Relaxed surfaces of VSi2N4 (P63/mmc)

Miller indices refer to the conventional cell with roughly a = 2.9 Å, c = 19.6 Å. A slab's termination, or an adsorbate's site, needn't be the most stable one. Unless it was free, the lattice is the bulk crystal's, which may come from another functional.

A (0001) slab (8 N, 4 Si and 2 V atoms, net moment 2 μB), relaxed in r2SCAN:
14
Lattice="2.8698 0 0 -1.4349 2.4853 0 0 0 31.3362" pbc="T T F"
N 1.435 0.828 7.279
Si 0 1.657 7.788
N 0 1.657 9.527
V 0 0 10.689
N 0 1.657 11.851
Si 0 1.657 13.59
N 1.435 0.828 14.098
N 0 1.657 17.238
Si 1.435 0.828 17.746
N 1.435 0.828 19.485
V 0 0 20.647
N 1.435 0.828 21.809
Si 1.435 0.828 23.548
N 0 1.657 24.057
